Relaxed structures from a DFT study of these cases:
- butylphosphonic acid adsorbed on amorphous MoO3 with 4.1 OH per nm² (a model of molybdenum's native oxide)
- the reaction OH* + BuPO3H2 → O2P(OH)Bu* + H2O (BuPO3H2 = butylphosphonic acid) on amorphous MoO3 with 4.1 OH per nm² (a model of molybdenum's native oxide)
- the reaction BuPO3H2 → O2P(OH)Bu* + H* (by O-H scission; BuPO3H2 = butylphosphonic acid) on amorphous MoO3 with 4.1 OH per nm² (a model of molybdenum's native oxide)

They can include metastable forms and reference structures, such as a clean host or a free molecule. Learned potentials proposed many of the starting structures, and made any amorphous part.

A slab (C4H17Mo24O78P), relaxed in r2SCAN+rVV10 with the first 43 atoms held:
124
Lattice="13 0 0 -6.5 11.2583 0 0 0 35" pbc="T T F"
O -2.15 4.494 6
O -0.95 9.185 7.228
O 8.567 1.091 7.396
Mo -2.117 4.834 7.626
O -1.539 6.527 7.747
O 6.435 5.624 7.984
O 9.152 5.327 8.115
O -0.499 4.086 8.322
O 10.257 3.019 8.43
O 5.812 8.746 8.506
O 2.169 2.164 8.592
O 3.189 4.625 8.637
Mo -1.074 8.255 8.609
O 0.763 7.199 8.722
Mo 8.962 1.84 8.828
O 2.924 8.847 8.979
O 7.749 3.328 9.081
Mo 7.602 5.463 9.164
O -2.623 8.65 9.317
O 4.824 2.537 9.488
Mo 2.947 3.269 9.6
O 0.022 9.267 9.84
O 9.829 0.616 9.915
O -0.38 1.605 9.936
O 7.693 7.056 9.885
Mo 1.635 8.255 9.87
Mo -0.29 3.282 9.985
O -5.095 9.765 10.029
O 7.378 1.193 10.089
Mo 6.277 8.704 10.109
O -2.503 11.09 10.23
Mo 6.331 2.698 10.397
O 1.331 3.843 10.587
O 6.424 4.612 10.554
O -1.199 6.78 10.633
O 5.244 7.024 10.683
O 5.21 9.742 10.908
Mo -3.538 9.984 10.949
O 9.081 5.018 10.977
O -1.529 3.874 11.064
O 2.178 7.141 11.236
O 3.85 4.557 11.278
O 2.118 9.838 11.312
O 3.053 2.045 11.449
Mo 8.947 0.267 11.623
O 9.045 2.494 11.742
Mo 4.935 5.744 11.872
O 5.913 2.479 12.035
O -2.71 8.592 11.974
Mo 9.718 4.055 12.264
Mo -1.481 7.246 12.258
O 7.086 8.188 12.405
O -4.105 10.885 12.351
O 10.218 0.248 12.705
O 7.425 0.578 12.752
O 0.186 7.751 12.775
O -2.049 5.741 12.926
O 0.887 2.004 13.026
Mo 2.785 1.642 13.12
O 6.186 5.083 13.053
O 3.94 6.633 13.075
Mo 1.962 7.025 13.205
O 11.144 3.061 13.477
O 4.576 0.598 13.564
O 8.759 4.523 13.658
O 1.475 5.52 13.773
O 3.381 2.999 13.91
Mo 6.258 1.003 14.121
Mo 7.032 8.279 14.14
Mo -0.503 2.212 14.24
O -1.897 7.971 14.433
O 7.038 2.726 14.452
O 2.204 8.088 14.53
O 5.63 9.205 14.677
Mo 6.849 4.543 14.773
O -4.535 9.049 14.801
O 2.141 0.675 14.885
O 11.968 0.672 14.895
O 7.095 6.631 14.896
H -2.274 10.636 14.912
O 0.262 10.963 15.049
H 2.788 9.421 15.054
O 3.256 10.259 15.361
O 0.072 3.177 15.52
O 5.398 4.535 15.6
H -0.819 4.656 15.804
O -2.494 10.293 15.803
O 5.281 1.629 15.931
H 8.461 6.768 15.928
O -1.567 5.275 15.968
Mo -2.503 8.287 16.012
O 8.007 4.554 16.255
Mo 4.825 10.382 16.257
O -3.649 6.762 16.357
Mo -4.411 10.988 16.389
O 10.217 2.864 16.501
O -6.122 10.614 16.625
Mo 9.903 4.536 16.738
H 10.678 1.399 17.09
O -1.224 8.034 17.052
H 0.365 10.255 17.18
H 7.109 3.384 17.267
O 4.83 9.057 17.277
O 10.904 0.48 17.409
P 5.537 1.823 17.411
O -3.836 9.265 17.393
O 2.456 0.862 17.595
O 6.867 2.569 17.749
H -4.528 8.756 17.829
H 3.516 2.309 17.889
O 4.399 2.71 18.024
H 1.698 8.291 17.985
H 7.825 0.119 18.127
C 0.434 10.742 18.153
H -1.726 11.013 18.266
C 5.688 0.34 18.394
O 9.962 4.771 18.399
H 2.723 9.365 18.941
C 1.798 8.785 18.956
C 0.599 9.678 19.232
H -0.312 9.073 19.283
H 5.679 0.713 19.425
H 1.904 8.008 19.714
H 0.708 10.164 20.208

A slab (C4H17Mo24O78P), relaxed in r2SCAN+rVV10 with the first 43 atoms held:
124
Lattice="13 0 0 -6.5 11.2583 0 0 0 35" pbc="T T F"
O -2.15 4.494 6
O -0.95 9.185 7.228
O 8.567 1.091 7.396
Mo -2.117 4.834 7.626
O -1.539 6.527 7.747
O 6.435 5.624 7.984
O 9.152 5.327 8.115
O -0.499 4.086 8.322
O 10.257 3.019 8.43
O 5.812 8.746 8.506
O 2.169 2.164 8.592
O 3.189 4.625 8.637
Mo -1.074 8.255 8.609
O 0.763 7.199 8.722
Mo 8.962 1.84 8.828
O 2.924 8.847 8.979
O 7.749 3.328 9.081
Mo 7.602 5.463 9.164
O -2.623 8.65 9.317
O 4.824 2.537 9.488
Mo 2.947 3.269 9.6
O 0.022 9.267 9.84
O 9.829 0.616 9.915
O -0.38 1.605 9.936
O 7.693 7.056 9.885
Mo 1.635 8.255 9.87
Mo -0.29 3.282 9.985
O -5.095 9.765 10.029
O 7.378 1.193 10.089
Mo 6.277 8.704 10.109
O -2.503 11.09 10.23
Mo 6.331 2.698 10.397
O 1.331 3.843 10.587
O 6.424 4.612 10.554
O -1.199 6.78 10.633
O 5.244 7.024 10.683
O 5.21 9.742 10.908
Mo -3.538 9.984 10.949
O 9.081 5.018 10.977
O -1.529 3.874 11.064
O 2.178 7.141 11.236
O 3.85 4.557 11.278
O 2.118 9.838 11.312
O 3.054 2.039 11.45
Mo 8.935 0.268 11.624
O 9.033 2.493 11.75
Mo 4.935 5.748 11.873
O 5.914 2.472 12.037
O -2.705 8.593 11.975
Mo 9.722 4.055 12.261
Mo -1.478 7.247 12.258
O 7.112 8.228 12.367
O -4.1 10.886 12.352
O 10.215 0.252 12.693
O 7.417 0.551 12.795
O 0.192 7.748 12.772
O -2.046 5.742 12.928
O 0.888 1.996 13.027
O 6.234 5.146 13.013
Mo 2.797 1.65 13.125
O 3.936 6.63 13.083
Mo 1.964 7.009 13.206
O 11.148 3.061 13.477
O 4.573 0.618 13.582
O 8.767 4.532 13.652
O 1.469 5.499 13.756
O 3.362 3.036 13.886
Mo 6.253 1.09 14.124
Mo 7.044 8.328 14.099
Mo -0.501 2.205 14.236
O 7.013 2.784 14.439
O -1.878 7.975 14.434
O 2.191 8.059 14.544
O 5.607 9.201 14.63
Mo 6.88 4.62 14.771
O -4.551 9.144 14.761
O 2.142 0.714 14.917
O 11.955 0.662 14.873
O 7.161 6.687 14.863
H -2.258 10.644 14.923
H 2.769 9.412 15.023
O 0.277 11.199 15.232
O 3.234 10.26 15.309
O 0.068 3.153 15.534
O 5.379 4.693 15.5
O -2.488 10.289 15.808
O 5.114 1.832 15.871
H -0.821 4.602 15.875
H 8.519 6.791 15.899
O -1.561 5.233 16.034
Mo -2.447 8.286 16.03
O 8.001 4.614 16.232
Mo 4.801 10.367 16.217
O -3.602 6.759 16.347
H 1.663 5.463 16.42
Mo -4.433 10.934 16.358
O 10.165 2.848 16.52
H 3.378 3.631 16.584
O 6.848 10.579 16.593
Mo 9.876 4.525 16.766
O -1.155 8.031 17.049
H 10.671 1.392 17.067
H 7.535 1.143 17.25
O 4.777 9.032 17.225
P 5.527 1.94 17.319
O -3.848 9.198 17.349
O 10.877 0.463 17.374
O 7.093 1.961 17.521
C 1.766 5.63 17.495
H 3.902 5.906 17.463
O 2.466 0.7 17.652
C 3.503 3.806 17.656
H 1.538 6.678 17.695
H 5.633 4.235 17.774
H -4.525 8.656 17.766
H 1.01 5.021 17.998
C 3.169 5.262 17.962
H 4.108 0.568 18.142
C 4.939 3.445 18.071
O 5.08 0.708 18.182
H 2.795 3.147 18.164
O 9.913 4.757 18.428
H 3.271 5.448 19.037
H 5.036 3.323 19.153

A slab (C4H17Mo24O78P), relaxed in r2SCAN+rVV10 with the first 43 atoms held:
124
Lattice="13 0 0 -6.5 11.2583 0 0 0 35" pbc="T T F"
O -2.15 4.494 6
O -0.95 9.185 7.228
O 8.567 1.091 7.396
Mo -2.117 4.834 7.626
O -1.539 6.527 7.747
O 6.435 5.624 7.984
O 9.152 5.327 8.115
O -0.499 4.086 8.322
O 10.257 3.019 8.43
O 5.812 8.746 8.506
O 2.169 2.164 8.592
O 3.189 4.625 8.637
Mo -1.074 8.255 8.609
O 0.763 7.199 8.722
Mo 8.962 1.84 8.828
O 2.924 8.847 8.979
O 7.749 3.328 9.081
Mo 7.602 5.463 9.164
O -2.623 8.65 9.317
O 4.824 2.537 9.488
Mo 2.947 3.269 9.6
O 0.022 9.267 9.84
O 9.829 0.616 9.915
O -0.38 1.605 9.936
O 7.693 7.056 9.885
Mo 1.635 8.255 9.87
Mo -0.29 3.282 9.985
O -5.095 9.765 10.029
O 7.378 1.193 10.089
Mo 6.277 8.704 10.109
O -2.503 11.09 10.23
Mo 6.331 2.698 10.397
O 1.331 3.843 10.587
O 6.424 4.612 10.554
O -1.199 6.78 10.633
O 5.244 7.024 10.683
O 5.21 9.742 10.908
Mo -3.538 9.984 10.949
O 9.081 5.018 10.977
O -1.529 3.874 11.064
O 2.178 7.141 11.236
O 3.85 4.557 11.278
O 2.118 9.838 11.312
O 3.045 2.055 11.452
Mo 9.028 0.251 11.622
O 9.089 2.449 11.688
Mo 4.908 5.757 11.887
O -2.707 8.59 11.975
O 5.978 2.446 12.057
Mo 9.678 4.036 12.27
Mo -1.51 7.23 12.261
O 7.138 8.309 12.346
O -4.079 10.905 12.347
O 10.334 0.198 12.656
O 0.158 7.735 12.772
O 7.553 0.531 12.857
O -2.139 5.738 12.933
O 0.857 2.05 13.007
Mo 2.758 1.696 13.134
O 6.079 5.061 13.103
O 3.917 6.671 13.073
Mo 1.95 7.063 13.213
O 11.099 3.097 13.503
O 4.58 0.738 13.603
O 8.599 4.376 13.6
O 1.483 5.574 13.84
O 3.334 3.084 13.885
Mo 6.295 1.191 13.989
Mo 7.096 8.372 14.085
Mo -0.512 2.271 14.239
O -1.896 7.979 14.442
O 2.201 8.18 14.488
O 6.565 2.876 14.643
O 7.189 6.673 14.725
O -4.496 9.161 14.73
O 5.669 9.229 14.664
O 2.154 0.747 14.883
O 11.984 0.737 14.903
Mo 6.795 4.777 14.893
H -2.231 10.728 14.9
H 2.85 9.516 15.016
O 6.589 0.257 15.349
O 3.333 10.343 15.312
O 0.07 3.245 15.511
O 5.421 4.993 15.836
O -2.452 10.381 15.788
H -0.772 4.659 15.898
Mo -2.415 8.373 16.042
O -1.48 5.313 16.123
O 8.092 4.634 16.184
Mo 4.882 10.399 16.265
O -3.511 6.819 16.445
Mo -4.377 11.023 16.39
O 10.258 2.955 16.585
O -6.112 10.623 16.613
Mo 9.937 4.622 16.801
H 8.59 6.999 16.867
O -1.067 8.195 17.006
H 10.746 1.408 17.133
O 4.771 9.051 17.251
O -3.819 9.29 17.333
O 10.954 0.488 17.433
O 2.468 0.867 17.6
H -4.583 8.73 17.635
H 5.546 5.568 17.683
O 7.369 7.461 17.707
O 9.846 4.864 18.482
O 5.899 5.581 18.588
P 6.831 6.8 18.951
H 6.611 9.777 19.145
H 8.629 5.664 19.451
H 4.926 7.998 19.552
O 7.931 6.201 19.89
H 2.019 0.016 20.033
C 5.921 7.92 19.995
C 6.554 9.31 20.133
H -4.355 8.768 20.189
H 5.864 9.928 20.716
C -5.073 9.332 20.794
H 5.812 7.429 20.966
C -4.564 10.753 20.988
H -3.579 10.761 21.457
H 1.258 0.07 21.622
H 7.875 8.812 21.757

A slab (C4H17Mo24O78P), relaxed in r2SCAN+rVV10 with the first 43 atoms held:
124
Lattice="13 0 0 -6.5 11.2583 0 0 0 35" pbc="T T F"
O -2.15 4.494 6
O -0.95 9.185 7.228
O 8.567 1.091 7.396
Mo -2.117 4.834 7.626
O -1.539 6.527 7.747
O 6.435 5.624 7.984
O 9.152 5.327 8.115
O -0.499 4.086 8.322
O 10.257 3.019 8.43
O 5.812 8.746 8.506
O 2.169 2.164 8.592
O 3.189 4.625 8.637
Mo -1.074 8.255 8.609
O 0.763 7.199 8.722
Mo 8.962 1.84 8.828
O 2.924 8.847 8.979
O 7.749 3.328 9.081
Mo 7.602 5.463 9.164
O -2.623 8.65 9.317
O 4.824 2.537 9.488
Mo 2.947 3.269 9.6
O 0.022 9.267 9.84
O 9.829 0.616 9.915
O -0.38 1.605 9.936
O 7.693 7.056 9.885
Mo 1.635 8.255 9.87
Mo -0.29 3.282 9.985
O -5.095 9.765 10.029
O 7.378 1.193 10.089
Mo 6.277 8.704 10.109
O -2.503 11.09 10.23
Mo 6.331 2.698 10.397
O 1.331 3.843 10.587
O 6.424 4.612 10.554
O -1.199 6.78 10.633
O 5.244 7.024 10.683
O 5.21 9.742 10.908
Mo -3.538 9.984 10.949
O 9.081 5.018 10.977
O -1.529 3.874 11.064
O 2.178 7.141 11.236
O 3.85 4.557 11.278
O 2.118 9.838 11.312
O 3.061 2.046 11.447
Mo 9.02 0.254 11.625
O 9.035 2.457 11.705
Mo 4.906 5.765 11.886
O -2.716 8.582 11.971
O 5.965 2.444 12.054
Mo 9.661 4.038 12.284
Mo -1.509 7.228 12.258
O 7.138 8.282 12.368
O -4.071 10.885 12.365
O 10.314 0.205 12.677
O 7.528 0.505 12.85
O 0.151 7.754 12.77
O -2.115 5.727 12.925
O 0.848 1.92 12.96
Mo 2.757 1.675 13.119
O 6.128 5.12 13.089
O 3.932 6.687 13.071
Mo 1.988 7.21 13.217
O 11.078 3.016 13.417
O 4.565 0.747 13.618
O 8.636 4.423 13.646
O 3.254 3.09 13.879
Mo 6.291 1.184 13.99
O 1.558 5.849 14.112
Mo 7.044 8.422 14.102
Mo -0.505 2.277 14.183
O 2.302 8.519 14.258
O -1.911 7.983 14.45
O 6.572 2.875 14.615
O 5.679 9.385 14.571
O -4.505 9.123 14.814
Mo 6.676 4.778 14.916
O 7.041 6.746 14.874
O 2.192 0.772 14.953
H -2.218 10.696 14.961
O 12.055 0.847 15.081
H 2.88 9.811 15.07
O 0.141 3.453 15.232
O 6.573 0.259 15.357
H -0.932 4.714 15.525
O 3.263 10.59 15.541
O 5.23 4.899 15.729
O -1.68 5.304 15.792
O -2.446 10.344 15.845
H 8.41 6.861 15.958
Mo -2.529 8.327 16.022
O 10.015 2.931 16.194
O 7.908 4.664 16.263
O -3.704 6.814 16.382
Mo 4.879 10.518 16.413
H 1.113 7.883 16.543
Mo -4.342 11.065 16.453
Mo 9.844 4.549 16.629
O -6.033 10.667 16.67
H 2.704 5.971 16.812
O -1.294 7.99 17.089
O 4.901 8.997 17.145
H 0.301 5.498 17.207
H 2.66 8.443 17.181
C 1.787 7.832 17.398
O -3.825 9.309 17.418
H 1.969 3.63 17.556
O 11.144 0.386 17.7
O 2.489 0.91 17.71
H 11.822 1.657 17.727
O -0.562 2.494 17.665
C 2.196 6.398 17.683
H -4.552 8.813 17.809
C 1.002 5.521 18.044
O 10.138 4.604 18.313
H 1.267 8.273 18.252
C 1.459 4.106 18.4
H 2.921 6.375 18.505
P 0.183 2.982 18.911
H 0.466 5.96 18.892
H 1.515 1.36 19.183
H 2.172 4.139 19.231
H -1.597 4.022 19.473
O 0.822 1.809 19.721
O -0.806 3.636 19.92

A slab (H6Mo24O75), relaxed in r2SCAN+rVV10 with the first 43 atoms held:
105
Lattice="13 0 0 -6.5 11.2583 0 0 0 35" pbc="T T F"
O -2.151 4.494 6
O -0.95 9.185 7.228
O 8.567 1.091 7.396
Mo -2.117 4.834 7.626
O -1.539 6.527 7.747
O 6.435 5.624 7.984
O 9.152 5.327 8.115
O -0.499 4.087 8.322
O 10.257 3.019 8.429
O 5.813 8.746 8.506
O 2.169 2.164 8.592
O 3.189 4.625 8.637
Mo -1.074 8.255 8.609
O 0.763 7.199 8.722
Mo 8.963 1.84 8.828
O 2.924 8.847 8.979
O 7.749 3.328 9.081
Mo 7.602 5.463 9.164
O -2.623 8.65 9.317
O 4.824 2.537 9.488
Mo 2.947 3.269 9.6
O 0.022 9.267 9.84
O 9.829 0.616 9.915
O -0.38 1.605 9.936
O 7.693 7.056 9.885
Mo 1.635 8.255 9.87
Mo -0.291 3.282 9.985
O -5.095 9.765 10.029
O 7.378 1.193 10.089
Mo 6.277 8.704 10.109
O -2.503 11.09 10.23
Mo 6.331 2.698 10.397
O 1.331 3.843 10.587
O 6.424 4.612 10.554
O -1.199 6.78 10.633
O 5.244 7.024 10.683
O 5.21 9.742 10.908
Mo -3.538 9.984 10.949
O 9.081 5.018 10.977
O -1.529 3.874 11.064
O 2.178 7.141 11.236
O 3.85 4.557 11.278
O 2.118 9.838 11.312
O 3.047 2.048 11.434
Mo 9.012 0.252 11.618
O 9.057 2.459 11.727
Mo 4.915 5.755 11.881
O -2.701 8.596 11.976
O 5.969 2.444 12.053
Mo 9.679 4.039 12.285
Mo -1.491 7.253 12.255
O -4.088 10.899 12.343
O 7.096 8.257 12.356
O 10.315 0.207 12.654
O 7.522 0.497 12.841
O 0.162 7.764 12.769
O 0.857 2.052 12.98
O -2.098 5.754 12.956
Mo 2.743 1.705 13.12
O 6.131 5.114 13.087
O 3.915 6.653 13.08
Mo 1.955 7.03 13.21
O 11.125 3.164 13.498
O 4.565 0.724 13.597
O 8.654 4.43 13.652
O 1.438 5.534 13.774
O 3.337 3.092 13.859
Mo 6.277 1.158 13.983
Mo 7.022 8.374 14.092
Mo -0.519 2.241 14.226
O -1.933 8.007 14.447
O 2.17 8.103 14.525
O 6.578 2.852 14.611
O 5.611 9.261 14.632
H -1.643 5.283 14.705
O 11.924 0.687 14.82
O -4.555 9.137 14.753
O 2.147 0.76 14.858
Mo 6.703 4.736 14.91
O 7.092 6.714 14.858
H -2.273 10.711 14.918
H 2.796 9.464 15.068
O 6.567 0.23 15.347
O 3.249 10.313 15.334
O 0.095 3.092 15.535
O 5.269 4.903 15.731
O -1.67 5.31 15.681
O -2.503 10.37 15.806
H 8.402 6.898 15.969
Mo -2.532 8.364 16.028
O 7.944 4.633 16.248
Mo 4.816 10.476 16.248
O 10.069 2.882 16.321
O -3.708 6.857 16.383
Mo -4.42 11.088 16.396
Mo 9.883 4.576 16.578
O -6.152 10.727 16.591
H 10.579 1.48 17.009
O -1.266 8.061 17.064
O 4.843 9.146 17.261
O 10.857 0.585 17.361
O -3.88 9.347 17.367
O 2.434 0.949 17.58
H -4.556 8.854 17.844
O 10.182 4.812 18.204

A slab (C4H15Mo24O77P), relaxed in r2SCAN+rVV10 with the first 43 atoms held:
121
Lattice="13 0 0 -6.5 11.2583 0 0 0 35" pbc="T T F"
O -2.151 4.494 6
O -0.95 9.185 7.228
O 8.567 1.091 7.396
Mo -2.117 4.834 7.626
O -1.539 6.527 7.747
O 6.435 5.624 7.984
O 9.152 5.327 8.115
O -0.499 4.087 8.322
O 10.257 3.019 8.429
O 5.813 8.746 8.506
O 2.169 2.164 8.592
O 3.189 4.625 8.637
Mo -1.074 8.255 8.609
O 0.763 7.199 8.722
Mo 8.963 1.84 8.828
O 2.924 8.847 8.979
O 7.749 3.328 9.081
Mo 7.602 5.463 9.164
O -2.623 8.65 9.317
O 4.824 2.537 9.488
Mo 2.947 3.269 9.6
O 0.022 9.267 9.84
O 9.829 0.616 9.915
O -0.38 1.605 9.936
O 7.693 7.056 9.885
Mo 1.635 8.255 9.87
Mo -0.291 3.282 9.985
O -5.095 9.765 10.029
O 7.378 1.193 10.089
Mo 6.277 8.704 10.109
O -2.503 11.09 10.23
Mo 6.331 2.698 10.397
O 1.331 3.843 10.587
O 6.424 4.612 10.554
O -1.199 6.78 10.633
O 5.244 7.024 10.683
O 5.21 9.742 10.908
Mo -3.538 9.984 10.949
O 9.081 5.018 10.977
O -1.529 3.874 11.064
O 2.178 7.141 11.236
O 3.85 4.557 11.278
O 2.118 9.838 11.312
O 3.047 2.049 11.425
Mo 9.009 0.253 11.613
O 9.075 2.447 11.694
Mo 4.912 5.76 11.888
O -2.702 8.602 11.983
O 5.966 2.441 12.055
Mo 9.669 4.034 12.277
Mo -1.512 7.231 12.258
O -4.091 10.903 12.344
O 7.093 8.291 12.384
O 10.31 0.205 12.652
O 7.514 0.502 12.84
O 0.151 7.698 12.807
O 0.821 2.044 12.916
O -2.177 5.772 12.95
Mo 2.722 1.704 13.101
O 6.123 5.129 13.101
O 3.924 6.678 13.07
Mo 1.942 7.001 13.215
O 11.091 3.127 13.522
O 4.531 0.743 13.614
O 8.579 4.374 13.59
O 1.533 5.462 13.738
O 3.29 3.092 13.857
Mo 6.266 1.153 13.982
Mo 7.047 8.372 14.119
Mo -0.533 2.21 14.176
O -1.923 8.095 14.481
O 6.588 2.825 14.636
O 2.188 8.046 14.554
O 5.62 9.216 14.713
O 11.898 0.661 14.763
O 2.052 0.79 14.842
O 7.205 6.709 14.835
O -4.532 9.153 14.774
Mo 6.784 4.722 14.901
H -2.35 10.844 14.911
H 2.789 9.397 15.036
O 6.546 0.2 15.33
O 3.229 10.263 15.306
O 0.11 3.015 15.517
O 5.355 4.92 15.736
O -2.571 10.49 15.801
H 8.614 6.776 15.88
O -0.376 5.968 16.029
Mo -2.534 8.494 16.031
O 8.038 4.678 16.199
Mo 4.776 10.473 16.233
Mo -4.487 11.154 16.397
O -3.583 6.835 16.451
H 2.395 5.635 16.593
O -6.21 10.756 16.605
H 3.669 6.806 16.827
O 10.293 3.323 16.943
H 0.234 3.644 17.037
H 1.528 7.926 17.022
H 10.674 1.581 17.113
O -1.255 8.42 17.09
O 10.815 0.624 17.305
C 2.869 6.272 17.349
O 4.762 9.192 17.309
Mo 9.64 4.832 17.411
O -3.943 9.409 17.371
P -0.312 5.658 17.47
O 2.347 1.045 17.563
O 0.216 4.218 17.835
H -4.658 8.907 17.777
C 1.869 7.309 17.857
H 4.237 4.747 18.059
O -1.812 5.686 18.089
C 3.469 5.413 18.455
C 0.634 6.725 18.558
H 2.371 7.974 18.567
O 8.789 4.603 18.832
H 2.715 4.785 18.933
H -0.021 7.524 18.902
H 3.93 6.037 19.226
H 0.907 6.122 19.428

A slab (C4H15Mo24O77P), relaxed in r2SCAN+rVV10 with the first 43 atoms held:
121
Lattice="13 0 0 -6.5 11.2583 0 0 0 35" pbc="T T F"
O -2.15 4.494 6
O -0.95 9.185 7.229
O 8.567 1.091 7.396
Mo -2.117 4.834 7.626
O -1.539 6.527 7.747
O 6.435 5.624 7.984
O 9.152 5.327 8.115
O -0.499 4.086 8.322
O 10.257 3.019 8.43
O 5.812 8.746 8.506
O 2.169 2.164 8.592
O 3.189 4.625 8.637
Mo -1.074 8.255 8.609
O 0.763 7.199 8.722
Mo 8.962 1.84 8.828
O 2.924 8.847 8.979
O 7.749 3.328 9.081
Mo 7.602 5.463 9.164
O -2.623 8.65 9.317
O 4.824 2.537 9.488
Mo 2.947 3.269 9.6
O 0.022 9.267 9.84
O 9.829 0.616 9.915
O -0.38 1.605 9.937
O 7.693 7.056 9.885
Mo 1.635 8.255 9.87
Mo -0.29 3.282 9.985
O -5.095 9.765 10.029
O 7.378 1.193 10.089
Mo 6.277 8.704 10.109
O -2.503 11.09 10.23
Mo 6.331 2.698 10.397
O 1.331 3.843 10.587
O 6.424 4.612 10.554
O -1.199 6.78 10.633
O 5.244 7.024 10.683
O 5.21 9.742 10.908
Mo -3.538 9.984 10.949
O 9.081 5.018 10.977
O -1.529 3.874 11.064
O 2.178 7.141 11.236
O 3.85 4.557 11.278
O 2.118 9.838 11.312
O 3.044 2.053 11.435
Mo 9.02 0.252 11.619
O 9.094 2.44 11.687
Mo 4.91 5.759 11.893
O -2.707 8.597 11.988
O 5.968 2.442 12.054
Mo 9.676 4.033 12.268
Mo -1.517 7.23 12.257
O -4.088 10.9 12.345
O 7.106 8.299 12.399
O 10.319 0.197 12.662
O 7.526 0.508 12.839
O 0.137 7.734 12.801
O 0.82 2.023 12.943
O -2.154 5.753 12.943
Mo 2.734 1.704 13.113
O 6.09 5.125 13.12
O 3.905 6.679 13.075
Mo 1.952 7.059 13.21
O 11.096 3.126 13.535
O 4.533 0.762 13.615
O 8.561 4.376 13.552
O 1.473 5.569 13.822
O 3.266 3.108 13.867
Mo 6.275 1.158 13.983
Mo 7.037 8.386 14.135
Mo -0.523 2.231 14.204
O -1.994 8.005 14.516
O 2.186 8.168 14.499
O 6.611 2.82 14.628
O 5.619 9.262 14.695
O 11.899 0.712 14.848
O -4.553 9.157 14.828
O 2.077 0.772 14.851
Mo 6.837 4.726 14.915
O 7.156 6.72 14.857
H -2.319 10.782 14.933
H 2.803 9.496 15.047
O 6.55 0.193 15.326
O 3.256 10.337 15.356
O 0.134 3.09 15.516
O 5.46 4.869 15.846
O -2.548 10.445 15.823
O 8.172 4.649 16.104
H 8.492 6.857 16.072
Mo -2.574 8.436 16.079
H 3.105 5.797 16.235
Mo 4.806 10.476 16.293
H 1.86 4.603 16.445
H 0.906 6.875 16.435
Mo -4.458 11.153 16.414
O -3.682 6.918 16.598
O -6.19 10.768 16.638
O -1.592 5.167 16.69
C 2.394 5.402 16.967
O -1.273 8.243 17.106
H 0.107 3.26 17.187
C 1.437 6.537 17.328
O 4.806 9.116 17.266
H 10.436 1.445 17.408
O -3.9 9.457 17.434
O 10.817 0.538 17.454
O 2.375 1.074 17.551
O 9.605 3.038 17.625
Mo 9.521 4.739 17.614
H 2.02 7.396 17.678
H 3.898 4.103 17.819
H -4.586 8.957 17.891
P -0.812 5.004 18.017
O -0.113 3.603 18.085
C 3.16 4.833 18.153
C 0.411 6.224 18.427
H 3.692 5.62 18.693
H -0.128 7.126 18.716
O 8.436 5.195 18.808
H 2.501 4.32 18.856
O -1.989 5.042 19.02
H 0.898 5.832 19.326
